Relaxed surfaces of CsGa10Co14Fe6 (P-4m2)

Miller indices refer to the conventional cell with roughly a = 4.0 Å, c = 26.6 Å. A slab's termination, or an adsorbate's site, needn't be the most stable one. Unless it was free, the lattice is the bulk crystal's, which may come from another functional.

A (001) slab (28 Co, 2 Cs, 12 Fe and 20 Ga atoms, net moment 68.6 μB), relaxed in r2SCAN:
62
Lattice="5.6892 0 0 0 5.6892 0 0 0 42.7106" pbc="T T F"
Cs 0 0 8.333
Ga 4.25 1.439 11.423
Ga 1.439 4.25 11.423
Ga 1.434 1.434 11.486
Ga 4.255 4.255 11.486
Co 0 0 12.835
Co 2.845 0 12.86
Co 0 2.845 12.86
Co 2.845 2.845 12.874
Fe 1.419 1.419 14.293
Ga 4.271 1.418 14.309
Ga 1.418 4.271 14.309
Fe 4.271 4.271 14.293
Co 0 0 15.701
Co 2.845 0 15.7
Co 0 2.845 15.7
Co 2.845 2.845 15.697
Ga 1.423 1.423 17.116
Fe 4.266 1.423 17.12
Fe 1.423 4.266 17.12
Ga 4.266 4.266 17.116
Co 0 0 18.528
Co 2.845 0 18.529
Co 0 2.845 18.529
Co 2.845 2.845 18.529
Fe 1.422 1.422 19.944
Ga 4.267 1.422 19.941
Ga 1.422 4.267 19.941
Fe 4.267 4.267 19.944
Co 0 0 21.356
Co 2.845 0 21.355
Co 0 2.845 21.355
Co 2.845 2.845 21.354
Ga 1.423 1.423 22.769
Fe 4.267 1.423 22.767
Fe 1.423 4.267 22.767
Ga 4.267 4.267 22.769
Co 0 0 24.182
Co 2.845 0 24.182
Co 0 2.845 24.182
Co 2.845 2.845 24.182
Fe 1.422 1.422 25.591
Ga 4.268 1.421 25.595
Ga 1.421 4.268 25.595
Fe 4.267 4.267 25.591
Co 0 0 27.013
Co 2.845 0 27.01
Co 0 2.845 27.01
Co 2.845 2.845 27.009
Ga 1.427 1.427 28.402
Fe 4.263 1.426 28.418
Fe 1.426 4.263 28.418
Ga 4.262 4.262 28.402
Co 0 0 29.837
Co 2.845 0 29.851
Co 0 2.845 29.851
Co 2.845 2.845 29.875
Ga 4.279 1.411 31.225
Ga 1.411 4.279 31.225
Ga 1.406 1.406 31.288
Ga 4.283 4.283 31.288
Cs 2.845 2.845 34.378

A (100) slab (42 Co, 3 Cs, 18 Fe and 30 Ga atoms, net moment 108.1 μB), relaxed in r2SCAN with the first 31 atoms held:
93
Lattice="4.0229 0 0 0 26.3306 0 0 0 26.4373" pbc="T T F"
Cs 0 0 12.213
Ga 2.011 3.28 12.213
Co 0 4.659 12.213
Fe 2.011 6.1 12.213
Co 0 7.509 12.213
Ga 2.011 8.925 12.213
Co 0 10.339 12.213
Fe 2.011 11.754 12.213
Co 0 13.165 12.213
Ga 2.011 14.58 12.213
Co 0 15.992 12.213
Fe 2.011 17.4 12.213
Co 0 18.822 12.213
Ga 2.011 20.211 12.213
Co 0 21.671 12.213
Ga 2.011 23.11 12.213
Ga 0 3.22 14.224
Co 2.011 4.675 14.224
Ga 0 6.12 14.224
Co 2.011 7.511 14.224
Fe 0 8.93 14.224
Co 2.011 10.339 14.224
Ga 0 11.751 14.224
Co 2.011 13.165 14.224
Fe 0 14.577 14.224
Co 2.011 15.991 14.224
Ga 0 17.405 14.224
Co 2.011 18.819 14.224
Fe 0 20.231 14.224
Co 2.011 21.655 14.224
Ga 0 23.051 14.224
Cs 0 0.001 7.427
Ga 2.011 3.441 8.014
Ga 2.011 8.955 8.059
Ga 2.011 14.567 8.09
Ga 2.011 20.145 8.126
Ga 2.011 22.99 8.078
Co 0 4.761 8.161
Co 0 7.557 8.21
Co 0 10.337 8.228
Co 0 13.172 8.211
Co 0 15.964 8.203
Co 0 18.791 8.197
Co 0 21.578 8.193
Fe 2.011 6.196 8.288
Fe 2.011 11.743 8.268
Fe 2.011 17.369 8.291
Ga 0 3.25 10.094
Ga 0 23.02 10.126
Co 2.011 4.702 10.204
Ga 0 6.126 10.219
Co 2.011 7.545 10.194
Fe 0 8.939 10.218
Co 2.011 10.335 10.185
Ga 0 11.757 10.222
Co 2.011 13.17 10.186
Fe 0 14.57 10.203
Co 2.011 15.97 10.193
Ga 0 17.396 10.217
Co 2.011 18.802 10.203
Fe 0 20.228 10.192
Co 2.011 21.624 10.205
Co 0 4.708 16.229
Fe 2.011 6.111 16.24
Co 0 7.536 16.229
Ga 2.011 8.941 16.218
Co 0 10.365 16.244
Fe 2.011 11.764 16.235
Ga 2.011 14.573 16.215
Fe 2.011 17.387 16.22
Co 0 18.773 16.234
Ga 2.011 20.184 16.2
Ga 2.011 3.31 16.303
Co 0 13.162 16.251
Co 0 15.991 16.252
Co 0 21.631 16.263
Ga 2.011 23.095 16.263
Cs 0 26.176 17.479
Fe 0 8.975 18.149
Co 2.011 21.598 18.142
Co 2.011 4.781 18.235
Co 2.011 7.558 18.234
Co 2.011 10.374 18.232
Co 2.011 13.162 18.226
Fe 0 14.593 18.174
Co 2.011 15.999 18.204
Co 2.011 18.773 18.194
Fe 0 20.125 18.152
Ga 0 6.23 18.316
Ga 0 11.768 18.35
Ga 0 3.496 18.445
Ga 0 17.381 18.38
Ga 0 22.485 18.898

A (101) slab (42 Co, 3 Cs, 18 Fe and 30 Ga atoms, net moment 107.6 μB), relaxed in r2SCAN with the first 39 atoms held:
93
Lattice="4.0229 0 0 0 26.6361 0 0 0 29.3079" pbc="T T F"
Ga 0 16.902 12.312
Co 0 3.998 12.375
Co 2.011 18.3 12.525
Fe 2.011 5.422 12.593
Fe 0 19.695 12.739
Co 0 6.815 12.805
Ga 2.011 8.215 13.019
Co 2.011 21.103 12.954
Co 0 9.613 13.233
Ga 0 22.482 13.164
Fe 2.011 11.011 13.447
Co 0 12.407 13.66
Ga 2.011 13.805 13.873
Ga 0 2.272 14.146
Co 0 15.201 14.087
Fe 2.011 16.593 14.299
Co 2.011 3.71 14.366
Co 0 17.998 14.514
Ga 0 5.138 14.584
Ga 2.011 19.371 14.724
Co 2.011 6.514 14.794
Co 0 20.815 14.944
Fe 0 7.916 15.009
Co 2.011 9.309 15.221
Ga 2.011 22.238 15.162
Ga 0 10.705 15.435
Co 2.011 12.103 15.648
Cs 0 25.421 15.648
Fe 0 13.498 15.861
Ga 2.011 2.027 16.144
Co 2.011 14.896 16.075
Ga 0 16.294 16.288
Co 0 3.391 16.352
Co 2.011 17.692 16.502
Fe 2.011 4.814 16.569
Fe 0 19.088 16.715
Co 0 6.207 16.782
Co 2.011 20.495 16.93
Ga 2.011 7.608 16.996
Ga 2.011 3.833 7.797
Co 0 4.792 8.455
Fe 2.011 6.204 8.695
Co 0 7.526 8.87
Ga 2.011 8.917 8.907
Co 0 10.236 9.303
Fe 2.011 11.611 9.542
Co 0 13.033 9.705
Ga 2.011 14.427 9.796
Ga 0 3.008 10.049
Co 0 15.791 10.114
Co 2.011 4.404 10.343
Fe 2.011 17.169 10.418
Co 0 18.594 10.54
Ga 0 5.8 10.642
Ga 2.011 19.941 10.681
Cs 0 25.936 10.702
Co 2.011 7.189 10.816
Co 0 21.35 11.005
Fe 0 8.552 11.057
Ga 2.011 22.73 11.055
Co 2.011 9.934 11.231
Ga 0 11.33 11.483
Co 2.011 12.729 11.658
Fe 0 14.108 11.883
Ga 2.011 2.669 12.097
Co 2.011 15.494 12.087
Co 0 9.016 17.221
Ga 0 21.821 17.228
Fe 2.011 10.404 17.427
Co 0 11.786 17.651
Ga 2.011 13.187 17.827
Co 0 14.585 18.079
Ga 0 1.755 18.282
Co 2.011 3.135 18.311
Fe 2.011 15.968 18.256
Co 0 17.332 18.488
Ga 0 4.558 18.617
Ga 2.011 18.728 18.668
Co 2.011 5.912 18.77
Fe 0 7.34 18.888
Co 0 20.115 18.975
Co 2.011 8.72 19.196
Ga 2.011 21.58 19.19
Ga 0 10.089 19.509
Co 2.011 11.486 19.604
Fe 0 12.913 19.767
Co 2.011 14.294 20.006
Ga 0 15.625 20.4
Co 2.011 17.022 20.424
Cs 0 24.381 20.468
Fe 0 18.353 20.607
Co 2.011 19.807 20.818
Ga 0 20.593 21.682

A (102) slab (42 Co, 3 Cs, 18 Fe and 30 Ga atoms, net moment 108.2 μB), relaxed in r2SCAN with the first 54 atoms held:
93
Lattice="4.0229 0 0 0 27.5324 0 0 0 31.7759" pbc="T T F"
Ga 0 10.65 12.589
Co 0 18 12.732
Fe 2.011 4.658 12.861
Co 2.011 12.003 13.002
Ga 2.011 19.328 13.138
Co 0 6.005 13.273
Fe 0 13.353 13.415
Co 0 20.725 13.565
Ga 2.011 7.36 13.687
Co 2.011 14.705 13.828
Ga 0 1.316 13.944
Ga 2.011 22.102 13.985
Co 0 8.712 14.1
Ga 0 16.058 14.241
Co 2.011 2.708 14.369
Fe 2.011 10.065 14.514
Co 2.011 17.41 14.655
Ga 0 4.089 14.791
Co 0 11.415 14.926
Cs 0 25.181 14.926
Fe 0 18.76 15.067
Co 2.011 5.42 15.197
Ga 2.011 12.768 15.339
Co 2.011 20.122 15.483
Fe 0 6.777 15.612
Co 0 14.118 15.752
Ga 2.011 0.785 15.885
Ga 0 21.457 15.891
Co 2.011 8.125 16.024
Fe 2.011 15.465 16.164
Co 0 2.105 16.288
Ga 0 9.475 16.436
Co 0 16.825 16.579
Fe 2.011 3.482 16.709
Co 2.011 10.827 16.85
Ga 2.011 18.153 16.985
Co 0 4.83 17.12
Fe 0 12.177 17.262
Co 0 19.55 17.412
Ga 2.011 6.185 17.534
Co 2.011 13.53 17.676
Ga 0 0.141 17.791
Ga 2.011 20.926 17.832
Co 0 7.536 17.947
Ga 0 14.882 18.089
Co 2.011 1.532 18.216
Fe 2.011 8.889 18.361
Co 2.011 16.234 18.502
Ga 0 2.914 18.638
Co 0 10.239 18.773
Cs 0 24.006 18.773
Fe 0 17.585 18.915
Co 2.011 4.244 19.045
Ga 2.011 11.592 19.187
Ga 2.011 3.789 7.889
Co 0 4.666 8.657
Fe 2.011 6.015 9.112
Co 0 7.29 9.476
Ga 2.011 8.654 9.71
Ga 0 2.668 9.96
Co 0 9.897 10.286
Co 2.011 4.001 10.485
Cs 0 26.716 10.613
Fe 2.011 11.221 10.735
Ga 0 5.327 10.978
Co 0 12.606 11.103
Co 2.011 6.671 11.356
Ga 2.011 13.965 11.412
Fe 0 7.977 11.792
Co 0 15.276 11.907
Ga 2.011 2.008 11.96
Co 2.011 9.313 12.161
Co 0 3.295 12.422
Fe 2.011 16.6 12.411
Co 2.011 18.942 19.345
Fe 0 5.642 19.365
Co 0 12.931 19.615
Ga 0 20.185 19.808
Co 2.011 6.967 19.869
Fe 2.011 14.268 19.986
Ga 0 8.277 20.364
Co 0 15.58 20.42
Co 2.011 9.639 20.674
Ga 2.011 16.917 20.796
Fe 0 11.023 21.04
Co 0 18.258 21.297
Co 2.011 12.35 21.491
Ga 2.011 19.598 21.763
Ga 0 13.598 22.064
Co 2.011 14.966 22.302
Fe 0 16.247 22.668
Co 2.011 17.618 23.101
Ga 0 18.469 23.892

A (111) slab (56 Co, 4 Cs, 24 Fe and 40 Ga atoms, net moment 154.5 μB), relaxed in r2SCAN with the first 46 atoms held:
124
Lattice="5.6892 0 0 2.8446 26.4838 0 0 0 28.2604" pbc="T T F"
Co 2.845 15.594 12.235
Co 5.689 15.593 12.235
Ga 1.422 2.743 12.278
Ga 4.267 2.803 12.284
Co 2.845 18.408 12.539
Co 5.689 18.405 12.539
Ga 1.422 5.626 12.589
Fe 4.267 5.606 12.587
Co 2.845 21.241 12.845
Co 5.689 21.224 12.844
Fe 1.422 8.42 12.891
Ga 4.267 8.415 12.89
Ga 1.422 11.225 13.194
Fe 4.267 11.227 13.194
Cs 2.845 25.873 13.346
Ga 4.267 14.037 13.498
Fe 7.112 14.034 13.498
Co 2.845 4.037 13.848
Co 5.689 4.021 13.846
Fe 4.267 16.841 13.801
Ga 7.112 16.846 13.801
Ga 4.267 19.635 14.103
Fe 7.112 19.656 14.105
Co 2.845 6.857 14.153
Co 5.689 6.854 14.152
Ga 4.267 22.518 14.414
Ga 7.112 22.459 14.408
Co 2.845 9.669 14.456
Co 5.689 9.668 14.456
Co 2.845 12.478 14.76
Co 5.689 12.478 14.76
Ga 4.267 2.438 15.106
Ga 1.422 2.497 15.112
Co 2.845 15.288 15.063
Co 5.689 15.288 15.064
Fe 1.422 5.3 15.415
Ga 4.267 5.321 15.417
Co 2.845 18.099 15.367
Co 5.689 18.102 15.368
Ga 1.422 8.11 15.719
Fe 4.267 8.115 15.719
Co 2.845 20.919 15.672
Co 5.689 20.935 15.674
Fe 1.422 10.922 16.022
Ga 4.267 10.919 16.022
Cs 5.689 25.567 16.174
Co 5.729 5.212 8.048
Co 2.8 5.315 7.994
Co 5.526 7.595 8.444
Co 3.003 7.673 8.478
Co 2.847 10.366 8.709
Co 5.67 10.358 8.7
Ga 4.244 3.474 9.015
Co 2.849 13.127 9.002
Co 5.684 13.124 9.002
Ga 1.461 3.525 9.084
Co 2.847 15.897 9.305
Co 5.69 15.9 9.304
Cs 5.652 26.36 9.492
Co 2.772 18.604 9.613
Co 5.755 18.617 9.614
Fe 1.415 6.064 9.774
Co 2.907 21.127 9.781
Co 5.634 21.141 9.795
Ga 4.26 6.03 9.85
Ga 1.414 8.793 10.022
Fe 4.272 8.806 10.129
Ga 4.266 11.569 10.347
Fe 1.423 11.553 10.399
Ga 7.111 14.351 10.637
Fe 4.267 14.345 10.705
Ga 4.267 17.134 10.947
Co 2.844 4.35 10.981
Co 5.691 4.33 10.957
Fe 7.111 17.118 11.016
Ga 7.117 22.607 11.232
Co 2.825 7.229 11.348
Co 5.706 7.223 11.347
Fe 4.268 19.882 11.306
Ga 7.115 19.877 11.291
Ga 4.264 22.567 11.267
Co 2.84 10.008 11.636
Co 5.695 10.009 11.638
Co 2.841 12.798 11.928
Co 5.692 12.798 11.928
Fe 4.267 13.725 16.299
Ga 7.112 13.727 16.305
Ga 4.267 16.534 16.6
Fe 7.112 16.534 16.599
Co 2.86 3.727 16.726
Co 5.673 3.739 16.73
Ga 7.114 19.328 16.913
Fe 4.266 19.357 16.918
Co 2.84 6.556 17.047
Co 5.696 6.557 17.05
Ga 4.263 22.107 17.303
Ga 7.123 22.182 17.295
Co 2.845 9.357 17.357
Co 5.689 9.358 17.357
Co 2.844 12.167 17.65
Co 5.689 12.166 17.651
Co 2.844 14.968 17.938
Co 5.69 14.967 17.938
Ga 1.411 2.091 17.972
Ga 4.266 2.114 18.024
Fe 4.264 5.013 18.161
Co 2.851 17.758 18.231
Co 5.684 17.755 18.231
Ga 1.428 4.979 18.252
Fe 1.424 7.823 18.48
Ga 4.267 7.802 18.581
Co 5.706 20.539 18.562
Co 2.832 20.555 18.581
Fe 4.266 10.633 18.781
Ga 1.423 10.616 18.887
Fe 7.112 13.434 19.072
Ga 4.267 13.426 19.177
Fe 4.267 16.222 19.365
Ga 7.112 16.214 19.474
Fe 7.111 18.97 19.679
Ga 4.267 18.992 19.781
Cs 2.768 25.343 20.028
Ga 7.096 21.762 20.212
Ga 4.305 21.875 20.154

A (112) slab (56 Co, 4 Cs, 24 Fe and 40 Ga atoms, net moment 154 μB), relaxed in r2SCAN with the first 50 atoms held:
124
Lattice="5.6892 0 0 0 26.9382 0 0 0 29.4003" pbc="T T F"
Ga 1.422 5.081 12.669
Fe 4.267 5.061 12.665
Co 0 12.268 12.767
Co 2.845 12.268 12.767
Cs 0 25.737 12.767
Ga 1.422 19.454 12.865
Fe 4.267 19.474 12.869
Fe 1.422 7.828 13.263
Ga 4.267 7.823 13.262
Co 0 15.03 13.364
Co 2.845 15.03 13.364
Ga 4.267 22.23 13.464
Ga 1.422 22.289 13.477
Co 0 3.353 13.751
Co 2.845 3.368 13.754
Ga 1.422 10.585 13.858
Fe 4.267 10.587 13.859
Co 0 17.794 13.961
Co 2.845 17.797 13.962
Co 0 6.138 14.353
Co 2.845 6.14 14.353
Fe 1.422 13.347 14.455
Ga 4.267 13.35 14.456
Co 0 20.566 14.56
Co 2.845 20.582 14.563
Ga 4.267 1.646 14.837
Ga 1.422 1.704 14.85
Co 0 8.904 14.95
Co 2.845 8.905 14.951
Ga 1.422 16.111 15.053
Fe 4.267 16.107 15.052
Fe 1.422 4.46 15.445
Ga 4.267 4.48 15.45
Co 0 11.667 15.547
Co 2.845 11.667 15.547
Cs 2.845 25.136 15.547
Fe 1.422 18.874 15.649
Ga 4.267 18.854 15.645
Ga 1.422 7.222 16.042
Fe 4.267 7.227 16.043
Co 0 14.43 16.144
Co 2.845 14.429 16.144
Ga 1.422 21.63 16.245
Ga 4.267 21.688 16.258
Co 0 2.768 16.535
Co 2.845 2.752 16.531
Fe 1.422 9.987 16.639
Ga 4.267 9.984 16.639
Co 0 17.196 16.742
Co 2.845 17.193 16.741
Co 2.799 5.284 8.037
Co 0.05 5.247 8.055
Co 5.538 7.559 8.745
Ga 4.266 3.379 8.846
Co 2.993 7.583 8.762
Ga 1.436 3.416 8.914
Cs 2.857 26.733 9.121
Co 2.852 10.219 9.297
Co 5.677 10.217 9.294
Fe 1.42 5.868 9.892
Co 2.849 12.927 9.892
Co 5.683 12.93 9.893
Ga 4.265 5.831 9.952
Ga 1.419 8.521 10.45
Co 2.853 15.649 10.492
Co 0.002 15.66 10.492
Fe 4.269 8.516 10.556
Ga 1.421 22.708 10.705
Co 0.007 4.042 10.87
Co 2.839 4.05 10.878
Ga 4.139 23.043 10.925
Fe 1.422 11.21 11.113
Ga 4.267 11.23 11.059
Co 0.023 18.386 11.086
Co 2.811 18.355 11.081
Co 0.019 6.813 11.597
Co 2.826 6.814 11.598
Co 2.92 20.936 11.607
Co 5.576 21.004 11.627
Fe 4.267 13.947 11.718
Ga 1.422 13.962 11.651
Ga 1.431 2.317 11.96
Ga 4.263 2.394 11.959
Co 0.004 9.543 12.184
Co 2.84 9.542 12.182
Ga 4.269 16.716 12.248
Fe 1.422 16.694 12.314
Co 0.007 5.532 17.202
Co 2.839 5.532 17.198
Ga 1.422 12.746 17.213
Fe 4.267 12.747 17.209
Co 0.003 19.985 17.343
Co 2.841 19.971 17.34
Ga 1.416 1.017 17.671
Ga 4.269 1.024 17.671
Co 0 8.288 17.805
Co 2.845 8.289 17.804
Fe 1.423 15.509 17.806
Ga 4.267 15.509 17.802
Fe 4.264 3.863 18.112
Ga 1.428 3.828 18.217
Co 0 11.05 18.39
Co 2.845 11.052 18.389
Ga 1.421 18.241 18.403
Fe 4.268 18.282 18.426
Fe 1.424 6.64 18.756
Ga 4.267 6.608 18.849
Co 0.001 13.805 18.965
Co 2.844 13.805 18.965
Ga 4.257 20.911 19.136
Ga 1.438 20.985 19.159
Cs 5.63 24.567 19.335
Fe 4.267 9.409 19.352
Ga 1.423 9.384 19.454
Co 2.857 16.542 19.558
Co 5.678 16.543 19.557
Fe 1.422 12.17 19.934
Ga 4.267 12.149 20.039
Co 2.822 19.249 20.157
Co 0.025 19.263 20.151
Fe 4.267 14.899 20.525
Ga 1.423 14.882 20.633
Fe 1.421 17.603 21.111
Ga 4.272 17.678 21.23

A (110) slab (56 Co, 4 Cs, 24 Fe and 40 Ga atoms, net moment 154.1 μB), relaxed in r2SCAN with the first 47 atoms held:
124
Lattice="5.6892 0 0 0 26.3306 0 0 0 27.7585" pbc="T T F"
Ga 1.422 3.22 12.457
Ga 4.267 3.28 12.457
Ga 1.422 6.12 12.457
Fe 4.267 6.1 12.457
Fe 1.422 8.93 12.457
Ga 4.267 8.925 12.457
Ga 1.422 11.751 12.457
Fe 4.267 11.754 12.457
Fe 1.422 14.577 12.457
Ga 4.267 14.58 12.457
Ga 1.422 17.405 12.457
Fe 4.267 17.4 12.457
Fe 1.422 20.231 12.457
Ga 4.267 20.211 12.457
Ga 1.422 23.051 12.457
Ga 4.267 23.11 12.457
Cs 0 0 13.879
Co 0 4.659 13.879
Co 2.845 4.675 13.879
Co 0 7.509 13.879
Co 2.845 7.511 13.879
Co 0 10.339 13.879
Co 2.845 10.339 13.879
Co 0 13.165 13.879
Co 2.845 13.165 13.879
Co 0 15.992 13.879
Co 2.845 15.991 13.879
Co 0 18.822 13.879
Co 2.845 18.819 13.879
Co 0 21.671 13.879
Co 2.845 21.655 13.879
Ga 4.267 3.22 15.302
Ga 1.422 3.28 15.302
Fe 1.422 6.1 15.302
Ga 4.267 6.12 15.302
Ga 1.422 8.925 15.302
Fe 4.267 8.93 15.302
Fe 1.422 11.754 15.302
Ga 4.267 11.751 15.302
Ga 1.422 14.58 15.302
Fe 4.267 14.577 15.302
Fe 1.422 17.4 15.302
Ga 4.267 17.405 15.302
Ga 1.422 20.211 15.302
Fe 4.267 20.231 15.302
Ga 1.422 23.11 15.302
Ga 4.267 23.051 15.302
Cs 0 0 7.559
Ga 1.419 3.196 9.519
Ga 4.27 23.135 9.519
Ga 4.277 3.191 9.564
Ga 4.261 6.083 9.603
Ga 1.422 8.924 9.576
Ga 4.266 11.752 9.572
Ga 1.423 14.579 9.572
Ga 4.267 17.406 9.576
Ga 1.428 20.248 9.603
Ga 1.412 23.14 9.564
Fe 1.424 6.106 9.697
Fe 4.265 8.936 9.681
Fe 1.423 11.758 9.68
Fe 4.266 14.572 9.68
Fe 1.424 17.395 9.681
Fe 4.265 20.225 9.697
Cs 2.845 0 10.892
Co 0.017 4.685 10.982
Co 2.827 4.672 10.982
Co 2.849 7.522 10.969
Co 5.683 7.523 10.966
Co 0.001 10.341 10.961
Co 2.844 10.34 10.962
Co 0 13.165 10.962
Co 2.845 13.165 10.963
Co 2.846 15.991 10.962
Co 5.689 15.989 10.961
Co 0.006 18.807 10.966
Co 2.84 18.809 10.969
Co 5.673 21.645 10.982
Co 2.862 21.659 10.982
Co 2.863 7.575 16.707
Co 5.672 7.576 16.708
Co 2.851 10.37 16.717
Co 5.684 10.371 16.717
Co 0 13.165 16.727
Co 2.845 13.165 16.727
Co 0.006 15.96 16.717
Co 2.838 15.96 16.717
Co 0.017 18.755 16.708
Co 2.827 18.755 16.707
Co 0 4.667 16.774
Co 2.845 4.663 16.77
Co 0 21.663 16.774
Co 2.844 21.667 16.77
Cs 2.845 0 18.073
Ga 1.424 6.224 18.067
Fe 4.267 6.253 18.145
Fe 1.423 9.013 18.087
Fe 4.267 11.766 18.115
Fe 1.422 14.565 18.115
Fe 4.267 17.317 18.087
Fe 1.422 20.078 18.145
Ga 4.265 20.107 18.067
Ga 4.268 8.987 18.196
Ga 1.423 11.776 18.171
Ga 4.267 14.554 18.171
Ga 1.422 17.344 18.196
Ga 4.268 3.65 18.549
Ga 1.421 22.681 18.549
Ga 1.417 3.602 18.623
Ga 4.273 22.729 18.623
Co 0.166 7.666 19.617
Co 2.68 7.67 19.616
Co 3.009 18.661 19.616
Co 5.523 18.664 19.617
Co 0.014 10.397 19.675
Co 2.833 10.397 19.675
Co 0 13.165 19.679
Co 2.845 13.165 19.679
Co 2.856 15.933 19.675
Co 5.675 15.934 19.675
Co 2.899 5.264 19.805
Co 5.635 5.262 19.802
Co 0.054 21.069 19.802
Co 2.79 21.067 19.805

A (113) slab (56 Co, 4 Cs, 24 Fe and 40 Ga atoms, net moment 152.8 μB), relaxed in r2SCAN with the first 45 atoms held:
124
Lattice="5.6892 0 0 2.8446 27.679 0 0 0 26.4735" pbc="T T F"
Co 2.845 0.939 11.073
Co 5.689 0.924 11.068
Ga 7.112 17.033 11.804
Fe 4.267 17.053 11.81
Co 2.845 3.637 11.947
Co 5.689 3.635 11.947
Ga 1.422 8.109 11.901
Fe 4.267 8.111 11.902
Co 2.845 12.582 11.856
Co 5.689 12.581 11.856
Ga 7.112 26.796 11.977
Ga 4.267 26.852 11.996
Cs 5.689 23.294 12.338
Co 2.845 15.274 12.729
Co 5.689 15.271 12.728
Ga 4.267 19.735 12.679
Ga 7.112 19.792 12.698
Co 2.845 6.328 12.819
Co 5.689 6.327 12.819
Fe 1.422 10.797 12.773
Ga 4.267 10.8 12.774
Fe 1.422 1.856 12.865
Ga 4.267 1.875 12.871
Ga 1.422 13.488 13.645
Fe 4.267 13.483 13.643
Co 2.845 17.985 13.607
Co 5.689 17.969 13.602
Ga 1.422 4.544 13.736
Fe 4.267 4.549 13.738
Co 2.845 9.016 13.691
Co 5.689 9.016 13.691
Co 2.845 0.047 13.774
Co 5.689 0.062 13.779
Ga 4.267 16.156 14.51
Fe 7.112 16.176 14.516
Fe 1.422 7.234 14.608
Ga 4.267 7.232 14.608
Co 2.845 11.704 14.562
Co 5.689 11.705 14.562
Co 2.845 2.758 14.653
Co 5.689 2.76 14.653
Ga 4.267 25.919 14.683
Ga 7.112 25.975 14.702
Cs 2.845 22.417 15.044
Ga 7.112 18.858 15.385
Co 2.902 2.277 8.297
Co 5.63 2.27 8.297
Ga 1.423 6.286 8.348
Co 2.945 10.982 8.328
Co 5.589 10.98 8.329
Fe 4.267 15.124 8.34
Ga 7.113 15.151 8.268
Fe 4.267 6.306 8.428
Co 2.655 19.758 8.589
Co 5.954 19.844 8.663
Cs 2.906 24.427 8.715
Ga 4.29 17.879 8.904
Ga 1.433 0.361 9.031
Ga 4.259 0.373 9.088
Ga 4.267 9.02 9.056
Co 2.848 13.358 9.084
Co 5.689 13.358 9.082
Fe 7.128 17.811 9.097
Co 2.869 4.497 9.18
Co 5.666 4.495 9.177
Fe 1.422 9.083 9.183
Co 2.877 16.099 9.979
Co 5.661 16.108 9.977
Co 2.857 7.245 10.057
Co 5.677 7.244 10.057
Ga 1.422 11.663 10.109
Fe 4.267 11.66 10.144
Ga 1.42 2.781 10.217
Fe 4.267 2.761 10.236
Ga 4.252 20.744 10.235
Ga 7.252 21.01 10.355
Co 2.841 18.72 10.818
Co 5.713 18.775 10.829
Fe 7.112 14.337 10.942
Fe 1.422 5.434 11.015
Ga 4.267 5.434 11.032
Co 2.843 9.865 10.961
Co 5.691 9.865 10.962
Ga 4.269 14.33 10.953
Co 2.843 14.393 15.444
Co 5.692 14.397 15.446
Co 2.844 5.48 15.549
Co 5.69 5.481 15.549
Ga 1.422 9.924 15.482
Fe 4.267 9.923 15.486
Ga 4.276 18.816 15.457
Ga 1.42 1.005 15.574
Fe 4.267 0.998 15.567
Fe 1.423 12.597 16.276
Ga 4.268 12.592 16.309
Fe 1.422 3.679 16.369
Ga 4.266 3.683 16.398
Co 2.814 17.008 16.359
Co 5.732 17.029 16.386
Co 2.834 8.116 16.457
Co 5.7 8.117 16.457
Co 2.832 26.857 16.529
Co 5.692 26.877 16.529
Fe 4.268 15.143 17.21
Fe 4.267 6.271 17.32
Ga 7.114 15.228 17.34
Co 2.848 1.989 17.429
Co 5.683 1.988 17.426
Co 2.846 10.897 17.351
Co 5.69 10.898 17.35
Ga 7.069 24.935 17.377
Ga 1.422 6.344 17.454
Ga 4.261 25.154 17.548
Fe 1.418 0.213 18.14
Fe 1.423 9.112 18.075
Co 2.749 13.284 18.086
Co 5.787 13.281 18.088
Ga 7.178 18.263 18.106
Co 2.744 4.377 18.177
Co 5.79 4.378 18.176
Ga 4.268 9.081 18.159
Ga 4.255 17.665 18.167
Ga 4.267 0.193 18.258
Cs 5.082 21.376 18.797
